Relaxed surfaces of FeNiBe2 (P4/mmm)

Miller indices refer to the conventional cell with roughly a = 2.6 Å, c = 5.2 Å. A slab's termination, or an adsorbate's site, needn't be the most stable one. Unless it was free, the lattice is the bulk crystal's, which may come from another functional.

A (001) slab (6 Be, 3 Fe and 3 Ni atoms, net moment 6.9 μB), relaxed in r2SCAN with the first 4 atoms held:
12
Lattice="2.5307 0 0 0 2.5307 0 0 0 29.6501" pbc="T T F"
Be 1.265 1.265 12.747
Ni 0 0 14.064
Be 1.265 1.265 15.382
Fe 0 0 16.903
Be 1.265 1.265 7.16
Ni 0 0 8.332
Be 1.265 1.265 9.7
Fe 0 0 11.225
Be 1.265 1.265 18.422
Ni 0 0 19.738
Be 1.265 1.265 21.088
Fe 0 0 22.612

A (103) slab (28 Be, 14 Fe and 14 Ni atoms, net moment 31.7 μB), relaxed in r2SCAN:
56
Lattice="2.5307 0 0 0 18.9598 0 0 0 24.7486" pbc="T T F"
Fe 0 0.081 7.25
Be 1.265 2.024 7.564
Be 1.265 11.689 7.631
Ni 0 3.806 7.948
Ni 0 13.392 7.895
Be 1.265 15.174 7.957
Be 1.265 5.577 8.086
Fe 0 17.035 8.625
Fe 0 7.452 8.715
Be 1.265 9.416 8.877
Be 1.265 18.898 9.19
Ni 0 11.189 9.298
Ni 0 1.727 9.402
Be 1.265 13.005 9.621
Be 1.265 3.523 9.686
Fe 0 14.965 10.011
Fe 0 5.451 10.135
Be 1.265 7.362 10.626
Be 1.265 16.879 10.58
Ni 0 9.169 10.776
Ni 0 18.67 10.971
Be 1.265 10.976 11.118
Be 1.265 1.509 11.203
Fe 0 12.909 11.568
Fe 0 3.41 11.661
Be 1.265 14.826 11.98
Be 1.265 5.316 12.14
Ni 0 7.126 12.374
Ni 0 16.606 12.374
Be 1.265 8.937 12.609
Be 1.265 18.386 12.769
Fe 0 10.842 13.088
Fe 0 1.344 13.181
Be 1.265 12.744 13.545
Be 1.265 3.277 13.63
Ni 0 14.542 13.778
Ni 0 5.084 13.972
Be 1.265 6.891 14.123
Be 1.265 16.333 14.169
Fe 0 8.802 14.614
Fe 0 18.247 14.737
Be 1.265 1.248 15.128
Be 1.265 10.73 15.062
Ni 0 12.526 15.347
Ni 0 3.064 15.451
Be 1.265 14.314 15.559
Be 1.265 4.837 15.871
Fe 0 6.801 16.033
Fe 0 16.177 16.124
Be 1.265 8.676 16.662
Ni 0 10.446 16.801
Be 1.265 18.039 16.792
Ni 0 0.861 16.854
Be 1.265 2.564 17.117
Be 1.265 12.229 17.185
Fe 0 14.172 17.499
